Relaxed structures: amorphous Si90C10 at 2.368 g/cm³

A learned potential made each cell by melting and quenching, and DFT then relaxed it at 0 K.

A cell of the glass, at a fixed density (10 C and 90 Si atoms), relaxed in r2SCAN+rVV10:
100
Lattice="12.2909 0 0 0 12.2909 0 0 0 12.2909" pbc="T T T"
Si 2.298 7.566 0.293
Si 4.682 0.217 0.359
Si 2.619 3.565 0.463
Si 7.983 10.158 0.556
Si 9.469 6.002 0.675
Si 5.596 6.942 0.734
Si 4.749 4.685 0.828
Si 6.653 3.213 0.99
Si 0.421 4.357 0.964
Si 2.775 1.349 1.137
Si 10.843 2.901 1.062
Si 0.571 0.265 1.2
Si 3.656 10.591 1.274
Si 9.761 0.081 1.548
Si 11.445 8.842 1.539
Si 6.331 11.486 1.747
C 11.272 1.201 1.796
Si 8.821 4.074 1.768
Si 10.738 6.879 2.528
Si 5.779 8.5 2.523
Si 9.751 10.179 2.525
C 5.067 10.287 2.579
Si 1.703 10.945 2.617
Si 2.268 7.324 2.654
Si 0.544 5.705 2.842
Si 7.892 0.539 2.989
Si 0.743 8.959 3.243
Si 6.425 2.331 3.25
Si 3.02 1.066 3.424
Si 11.361 1.359 3.68
Si 7.849 8.778 3.665
Si 8.742 4.797 4.004
Si 4.252 7.55 4.038
C 2.647 11.598 4.104
Si 4.331 10.707 4.35
Si 1.165 2.134 4.36
Si 9.312 7.072 4.385
Si 10.884 11.423 4.512
Si 6.659 4.148 4.679
Si 1.097 4.459 4.73
Si 4.914 1.318 4.767
Si 10.084 3.031 4.825
Si 8.702 12.118 5.119
C 4.362 9.04 5.241
Si 4.995 5.696 5.298
Si 0.054 8.931 5.575
Si 6.354 8.928 5.626
C 5.25 11.884 5.599
Si 1.703 11.762 5.741
C 12.259 10.864 5.777
C 1.548 1.398 6.087
Si 3.066 4.57 6.057
Si 11.597 4.09 6.2
Si 6.921 11.157 6.219
Si 3.291 2.196 6.319
Si 8.972 1.758 6.437
Si 10.424 7.778 6.482
Si 7.195 3.27 6.778
Si 6.363 6.901 6.886
Si 3.347 9.14 6.895
C 2.77 10.979 7.15
Si 0.345 2.297 7.33
Si 1.361 7.923 7.349
Si 4.392 11.885 7.374
Si 11.725 11.282 7.55
Si 10.34 5.579 7.641
C 4.071 1.417 7.802
Si 1.974 5.686 7.814
Si 10.72 1.045 7.925
Si 7.917 5.277 7.889
Si 5.549 2.498 8.206
Si 4.832 7.966 8.317
Si 10.534 9.392 8.374
Si 1.67 11.609 8.593
Si 7.146 11.559 8.577
Si 1.015 3.877 8.981
C 5.315 11.172 9.008
Si 3.735 6.206 9.236
Si 3.03 1.155 9.38
Si 0.197 8.572 9.483
Si 4.853 4.232 9.585
Si 6.868 1.334 9.725
Si 11.2 4.64 9.737
Si 8.727 10.16 9.695
Si 5.18 9.521 9.956
Si 7.075 4.943 10.16
Si 10.694 0.847 10.258
Si 4.922 0.204 10.357
Si 2.79 3.23 10.415
Si 1.424 10.318 10.433
Si 7.237 8.908 10.982
Si 7.795 2.925 11.133
Si 10.154 2.913 11.076
Si 12.089 11.624 11.488
Si 3.899 6.297 11.567
Si 3.32 9.441 11.562
Si 9.714 11.424 11.57
Si 7.524 6.696 11.716
Si 11.463 5.71 11.77
Si 0.091 7.788 11.779

A cell of the glass, at a fixed density (10 C and 90 Si atoms), relaxed in r2SCAN+rVV10:
100
Lattice="12.2909 0 0 0 12.2909 0 0 0 12.2909" pbc="T T T"
Si 0.738 8.581 0.048
Si 9.664 0.15 0.123
Si 4.95 4.569 0.094
Si 10.495 4.094 0.364
C 12.21 4.885 0.438
Si 2.842 7.47 0.372
Si 11.953 0.344 0.495
Si 7.032 5.576 0.643
Si 2.835 5.167 0.799
Si 6.618 11.356 0.816
Si 5.043 2.419 0.9
Si 6.81 7.897 0.968
Si 2.958 1.437 1.239
Si 3.118 11.385 1.199
Si 12.042 10.323 1.368
Si 11.074 2.148 1.73
Si 10.231 6.364 1.701
Si 4.613 8.32 1.829
Si 8.831 2.444 2.084
Si 8.586 11.838 2.11
Si 0.333 4.7 2.279
Si 4.973 10.671 2.307
Si 8.714 8 2.388
C 2.212 4.685 2.545
Si 10.068 9.972 2.742
Si 7.514 4.573 2.831
Si 1.6 10.431 2.777
Si 5.956 2.802 2.987
Si 2.548 2.829 3.075
C 11.918 3.1 3.061
C 11.326 5.84 3.119
C 3.993 7.491 3.414
Si 7.236 0.915 3.626
C 8.987 3.605 3.679
Si 2.902 5.89 3.865
Si 7.581 6.647 3.934
Si 10.722 4.241 3.962
Si 2.524 8.569 4.104
Si 0.691 2.035 4.203
Si 5.571 11.742 4.388
Si 5.566 7.654 4.512
Si 0.833 11.833 4.523
Si 4.256 3.099 4.59
Si 12.015 6.555 4.702
C 1.577 6.981 4.671
Si 11.323 9.96 4.846
Si 8.289 2.452 5.027
C 3.741 4.837 5.262
C 11.553 4.742 5.592
C 11.307 8.122 5.601
Si 5.778 9.778 5.648
Si 4.297 1.014 5.766
Si 8.491 6.28 6.038
Si 3.446 9.733 5.977
Si 0.535 3.397 6.141
Si 4.894 6.12 6.067
Si 9.475 8.322 6.112
Si 9.556 10.719 6.081
Si 9.251 0.695 6.227
Si 2.44 11.863 6.272
Si 1.788 6.876 6.58
Si 2.47 4.654 6.703
Si 10.292 5.037 6.938
Si 7.22 3.208 7.03
Si 6.715 5.446 7.219
Si 3.774 7.799 7.284
Si 12.23 8.032 7.315
Si 5.664 1.548 7.643
Si 7.417 0.075 7.663
Si 6.728 10.159 7.837
Si 9.035 9.524 8.008
Si 10.358 1.289 8.184
Si 0.196 2.192 8.15
Si 1.328 0.056 8.283
Si 9.275 3.328 8.252
Si 11.434 6.144 8.646
Si 0.177 10.025 8.699
Si 2.766 4.958 9.056
Si 0.571 4.245 9.423
Si 6.266 5.808 9.43
Si 4.858 7.707 9.353
Si 8.761 0.267 9.562
Si 4.81 1.717 9.838
Si 10.457 9.295 9.82
Si 5.465 9.861 9.957
Si 2.72 0.546 10.122
Si 4.696 4.111 10.107
Si 2.844 7.135 10.269
Si 1.681 9.19 10.297
Si 10.194 6.982 10.438
Si 9.244 3.765 10.621
Si 8.119 5.766 10.866
Si 9.094 10.699 10.985
Si 3.365 10.757 11.043
Si 8.334 1.748 11.336
Si 7.087 9.623 11.633
Si 6.18 1.046 11.748
Si 1.188 4.045 11.67
Si 1.426 1.653 11.792
Si 11.661 6.676 12.248

A cell of the glass, at a fixed density (10 C and 90 Si atoms), relaxed in r2SCAN+rVV10:
100
Lattice="12.2909 0 0 0 12.2909 0 0 0 12.2909" pbc="T T T"
Si 11.666 1.736 0.012
Si 11.093 11.679 0.087
Si 10.495 5.393 0.151
Si 1.507 0.923 0.417
Si 3.329 2.211 0.823
Si 8.803 7.142 0.781
Si 4.316 9.127 1.062
Si 0.056 8.211 1.197
Si 3.186 4.455 1.426
Si 5.516 4.614 1.54
Si 11.007 3.458 1.602
Si 8.676 3.264 1.903
Si 10.159 8.643 1.97
Si 9.993 10.949 1.96
Si 7.814 11.653 1.957
Si 6.933 6.492 2.072
Si 1.128 12.015 2.462
Si 2.856 10.339 2.656
Si 5.706 8.329 2.803
Si 3.987 1.369 2.921
Si 7.864 1.406 2.982
Si 5.852 2.66 3.041
Si 1.949 4.989 3.236
Si 0.848 7.037 3.174
Si 0.32 3.33 3.45
Si 7.745 4.971 3.543
Si 6.656 10.403 3.624
Si 11.286 11.846 3.653
Si 4.559 11.557 3.791
Si 1.775 1.451 3.864
Si 2.294 8.609 4.107
Si 10.057 8.378 4.271
Si 4.315 7.563 4.537
Si 9.455 0.94 4.649
Si 5.831 4.166 4.728
Si 3.734 5.301 4.714
Si 11.322 6.508 4.682
Si 9.448 5.152 5.002
Si 11.372 10.117 5.287
C 7.545 10.297 5.331
Si 8.083 8.504 5.56
Si 11.876 3.14 5.683
Si 9.606 2.961 5.82
Si 1.267 9.42 5.969
Si 0.847 1.245 6.1
Si 8.82 11.518 6.185
Si 4.499 11.966 6.157
Si 5.857 7.67 6.276
C 11.572 6.437 6.6
Si 2.589 4.843 6.696
Si 6.445 10.765 6.844
C 10.519 10.755 6.841
Si 5.99 3.525 6.925
Si 0.294 4.886 7.005
Si 9.688 6.404 7.054
C 8.907 8.126 7.234
Si 2.791 10.742 7.164
Si 0.301 7.779 7.333
Si 2.324 2.533 7.397
Si 4.543 1.69 7.489
C 7.664 11.926 7.528
Si 11.705 12.092 7.577
Si 8.152 3.139 7.655
Si 5.678 5.745 7.738
C 5.957 9.027 7.683
Si 10.082 9.364 8.075
Si 7.471 8.065 8.482
Si 4.255 9.474 8.452
Si 8.124 1.002 8.608
Si 3.526 5.823 8.594
C 11.661 8.579 8.735
Si 8.571 5.202 8.791
Si 1.371 11.504 8.847
Si 0.807 3.558 8.968
C 6.974 6.304 8.991
Si 10.312 0.714 9.19
Si 2.812 7.918 9.488
Si 0.351 7.157 9.594
Si 4.989 1.006 9.727
C 9.208 9.758 9.683
Si 0.549 9.55 9.783
C 8.23 8.852 9.965
Si 11.283 2.588 10.149
Si 2.66 4.32 10.165
Si 4.384 11.042 10.255
Si 9.645 4.22 10.628
Si 7.13 1.244 10.702
Si 6.099 6.45 10.722
Si 9.583 11.259 10.713
Si 4.209 2.777 11.002
Si 2.206 11.581 11.126
Si 3.886 7.444 11.528
Si 7.395 8.259 11.505
Si 5.948 4.288 11.595
Si 7.958 3.152 11.849
Si 0.182 6.516 11.888
Si 5.848 10.084 11.862
Si 7.54 11.65 11.946
Si 2.373 5.704 11.988
Si 0.56 10.102 12.053

A cell of the glass, at a fixed density (10 C and 90 Si atoms), relaxed in r2SCAN+rVV10:
100
Lattice="12.2909 0 0 0 12.2909 0 0 0 12.2909" pbc="T T T"
C 8.267 8.53 0.027
Si 11.223 0.576 0.082
Si 4.727 10.279 0.091
Si 2.233 2.527 0.246
Si 3.519 4.522 0.34
Si 8.479 10.462 0.363
Si 11.39 6.816 0.508
Si 5.04 7.992 0.504
Si 3 6.792 0.744
Si 0.502 11.124 0.811
Si 5.865 1.251 1.087
Si 11.151 4.506 1.265
Si 6.479 11.263 1.337
C 7.685 5.714 1.401
Si 2.86 11.189 1.364
Si 7.84 7.608 1.63
Si 3.522 1.127 1.815
Si 9.739 0.516 1.881
Si 7.918 2.149 1.912
Si 8.855 4.38 2.013
C 9.504 10.882 1.971
C 6.008 7.824 2.134
Si 4.738 4.171 2.274
Si 11.257 10.209 2.356
Si 10.692 7.966 2.527
Si 6.124 5.947 2.623
Si 2.338 7.5 2.908
C 8.805 8.089 3.158
Si 3.236 9.702 3.213
C 6.756 10.716 3.188
Si 5.625 9.185 3.413
Si 8.575 10.017 3.383
Si 11.913 4.778 3.503
Si 0.132 7.024 3.652
Si 11.001 0.988 3.806
Si 3.171 1.487 4.115
Si 7.463 2.043 4.194
Si 9.693 4.51 4.266
Si 4.071 3.626 4.415
C 6.593 5.839 4.501
Si 6.649 12.097 4.55
Si 11.083 11.107 4.607
Si 0.844 1.542 4.733
Si 7.795 7.365 4.725
Si 3.086 6.762 4.996
C 6.264 8.479 5.044
Si 9.588 2.287 5.066
Si 6.297 3.99 5.05
C 9.422 10.258 5.15
Si 0.591 3.814 5.4
Si 2.355 10.262 5.352
Si 5.333 6.918 5.537
Si 4.638 0.379 5.629
Si 12.108 7.439 5.904
Si 2.651 4.693 5.963
Si 0.655 11.836 5.999
Si 10.135 8.704 6.087
C 8.806 7.32 6.302
Si 1.899 8.244 6.34
Si 8.06 11.169 6.251
Si 9.345 5.473 6.398
Si 6.271 9.679 6.445
Si 4.162 10.68 6.709
Si 11.621 5.288 6.783
Si 9.585 1.908 7.374
Si 6.257 3.616 7.38
Si 5.104 1.575 7.592
Si 10.878 12.037 7.578
Si 8.443 3.914 8.04
Si 5.041 7.063 7.989
Si 1.191 0.644 8.138
Si 8.58 7.982 8.084
Si 10.163 9.815 8.204
Si 2.821 4.511 8.365
Si 2.889 8.01 8.415
Si 8.454 12.221 8.405
Si 2.982 2.15 8.516
Si 11.505 1.732 8.709
Si 5.036 4.913 8.884
Si 3.48 10.251 8.885
Si 11.837 5.592 9.062
Si 6.495 8.57 9.072
Si 6.259 0.385 9.295
Si 1.657 6.369 9.603
Si 9.756 6.596 9.592
Si 1.951 11.606 9.974
Si 5.449 10.543 10.054
Si 11.281 3.551 10.234
Si 8.998 4.488 10.282
Si 10.879 9.794 10.408
Si 3.114 1.298 10.721
Si 9.645 11.725 10.882
Si 5.449 1.73 11.112
Si 5.34 4.162 11.128
Si 0.776 9.86 11.163
Si 6.87 7.648 11.267
Si 9.868 7.95 11.45
Si 1.217 7.5 11.712
Si 7.271 5.344 11.835
Si 12.143 2.771 12.274

A cell of the glass, at a fixed density (10 C and 90 Si atoms), relaxed in r2SCAN+rVV10:
100
Lattice="12.2909 0 0 0 12.2909 0 0 0 12.2909" pbc="T T T"
Si 6.599 9.5 0.04
Si 10.698 4.804 0.141
Si 9.688 1.394 0.201
Si 6.99 11.81 0.177
Si 11.641 2.661 0.316
Si 8.545 8.192 0.294
Si 12.165 6.657 0.394
Si 2.83 4.659 0.561
Si 10.753 11.605 0.991
Si 7.731 6.142 1.093
Si 2.075 10.109 1.134
Si 7.985 2.532 1.344
Si 4.437 7.687 1.452
C 5.416 9.324 1.511
Si 4.714 3.766 1.609
Si 3.847 1.597 1.705
Si 9.865 9.521 1.683
Si 4.277 10.839 1.695
Si 1.37 5.775 1.997
Si 11.832 8.25 2.059
Si 8.958 4.508 2.288
Si 7.251 0.539 2.409
C 1.22 9.114 2.504
Si 11.896 2.145 2.597
Si 6.039 6.554 2.667
Si 2.559 7.664 2.839
Si 1.887 1.669 2.997
Si 11.073 0.046 3.217
Si 5.011 0.28 3.246
Si 6.288 8.868 3.168
Si 5.363 4.59 3.741
Si 8.495 9.71 3.681
Si 10.766 3.851 3.801
Si 0.427 5.173 4.142
Si 8.825 12.05 4.068
Si 0.508 9.692 4.2
Si 7.604 4.524 4.303
Si 11.479 7.725 4.308
C 0.04 11.515 4.363
C 3.286 7.439 4.504
Si 1.936 12.092 4.464
Si 1.798 3.362 4.608
Si 4.688 8.586 4.871
Si 9.401 8.109 5.22
Si 4.597 1.353 5.443
Si 3.969 3.647 5.372
C 0.416 6.646 5.362
Si 9.103 3.141 5.504
Si 3.201 10.321 5.614
Si 7.862 6.368 5.847
Si 2.062 7.613 5.835
C 1.525 9.406 5.759
Si 11.995 12.181 6.131
Si 8.497 0.93 6.203
Si 0.584 2.146 6.183
Si 2.475 0.899 6.553
Si 6.029 7.673 6.654
Si 6.225 0.966 7.087
Si 11.929 6.736 7.112
Si 10.647 8.727 7.132
Si 0.379 10.132 7.057
Si 8.761 4.664 7.286
C 3.764 10.588 7.401
Si 10.247 0.166 7.699
Si 4.066 4.202 7.654
C 2.8 7.489 7.731
Si 4.447 6.502 7.944
Si 0.107 3.327 8.094
Si 10.851 5.027 8.141
Si 5.442 11.221 8.063
Si 6.773 9.281 8.258
Si 2.532 11.729 8.384
Si 2.944 9.236 8.475
Si 5.68 2.716 8.65
Si 1.393 6.651 8.721
C 1.292 10.262 8.68
Si 9.03 8.953 8.838
Si 2.044 4.307 8.986
Si 7.695 3.814 9.224
Si 11.377 1.651 9.297
Si 10.087 10.9 9.521
Si 9.196 2.113 10.063
Si 0.054 10.128 10.132
Si 4.125 11.391 10.102
Si 5.273 6.516 10.196
C 3.788 9.485 10.166
Si 5.587 8.805 10.282
Si 10.712 5.789 10.367
Si 8.977 7.282 10.483
Si 0.536 7.826 10.677
Si 8.617 0.011 10.776
Si 4.831 2.284 10.827
Si 7.234 5.431 10.935
Si 2.538 3.09 11.01
Si 0.712 1.419 11.157
Si 2.647 8.674 11.48
Si 3.678 6.606 11.852
Si 4.715 0.158 12.146
Si 0.537 11.46 12.078
Si 6.298 3.505 12.223

A cell of the glass, at a fixed density (10 C and 90 Si atoms), relaxed in r2SCAN+rVV10:
100
Lattice="12.2909 0 0 0 12.2909 0 0 0 12.2909" pbc="T T T"
Si 7.124 7.143 0.032
Si 4.678 1.865 0.25
Si 7.594 4.714 0.186
Si 8.331 1.332 0.306
Si 2.414 2.738 0.26
Si 9.691 11.79 0.64
Si 0.49 7.242 0.941
Si 9.313 7.601 0.872
Si 10.911 5.867 1.138
Si 2.733 6.634 1.064
Si 0.242 2.501 1.209
Si 0.735 10.889 1.357
Si 3.578 4.435 1.487
Si 11.576 0.341 1.793
Si 5.95 7.589 2.132
Si 4.93 11.531 2.05
Si 12.131 8.945 2.407
Si 5.374 1.534 2.475
Si 7.694 1.942 2.508
Si 8.204 4.249 2.489
Si 8.641 10.673 2.473
Si 6.446 9.821 2.692
Si 2.672 11.175 2.689
Si 3.642 7.928 2.892
Si 9.801 8.695 2.972
Si 10.431 4.868 3.198
Si 0.07 3.58 3.316
Si 3.781 3.079 3.54
Si 6.808 5.836 3.52
C 2.947 9.602 3.822
Si 8.635 0.274 3.905
Si 2.408 0.927 3.914
Si 10.989 0.188 4.123
Si 1.949 4.466 4.426
Si 1.054 9.156 4.382
Si 3.3 6.391 4.636
Si 0.27 1.753 4.715
Si 5.059 4.827 4.708
C 9.457 7.856 4.69
Si 5.839 9.654 4.977
Si 10.602 6.342 5.058
C 3.855 10.041 5.101
Si 7.803 7.039 5.222
Si 11.786 10.641 5.439
Si 3.494 11.949 5.583
Si 7.394 11.703 5.708
Si 0.115 7.535 5.935
C 6.327 8.049 5.919
Si 10.373 8.885 6.052
C 3.325 7.182 6.441
Si 2.915 8.988 6.354
C 8.416 5.727 6.54
Si 5.443 0.338 6.608
C 5.421 4.991 6.592
C 9.791 5.655 6.67
Si 1.857 4.238 6.802
Si 5.152 6.859 6.932
Si 0.558 2.222 6.97
Si 1.909 0.352 7.28
Si 7.112 4.568 7.312
Si 9.012 0.288 7.394
Si 1.712 6.573 7.391
Si 4.094 4.064 7.604
Si 6.711 8.843 7.606
Si 0.587 10.763 7.603
Si 7.965 2.379 7.73
C 1.94 9.508 7.757
Si 9.026 9.036 8.004
Si 5.374 10.774 8.047
Si 4.655 1.871 8.186
Si 11.12 1.308 8.403
Si 10.482 5.193 8.468
C 5.842 7.483 8.646
Si 3.347 9.91 8.897
Si 9.644 3.085 9.159
Si 8.667 11.084 9.156
Si 2.749 1.118 9.315
Si 9.388 7.168 9.444
Si 6.506 2.172 9.493
Si 11.91 11.6 9.625
Si 6.494 4.471 9.671
Si 1.327 6.755 9.758
Si 7.086 6.689 9.904
Si 4.639 8.246 9.925
Si 0.187 4.696 9.987
Si 6.537 10.998 10.042
Si 4.083 4.644 10.097
Si 2.132 3.218 10.255
Si 3.06 11.486 10.612
Si 10.097 10.765 10.867
Si 3.309 6.661 10.972
Si 0.33 8.349 11.139
Si 10.282 8.474 11.207
Si 6.44 0.781 11.316
Si 1.035 10.643 11.319
Si 9.175 3.225 11.47
Si 6.044 9.242 11.507
Si 11.318 4.018 12.041
Si 4.872 11.165 12.032
Si 5.331 4.049 12.219
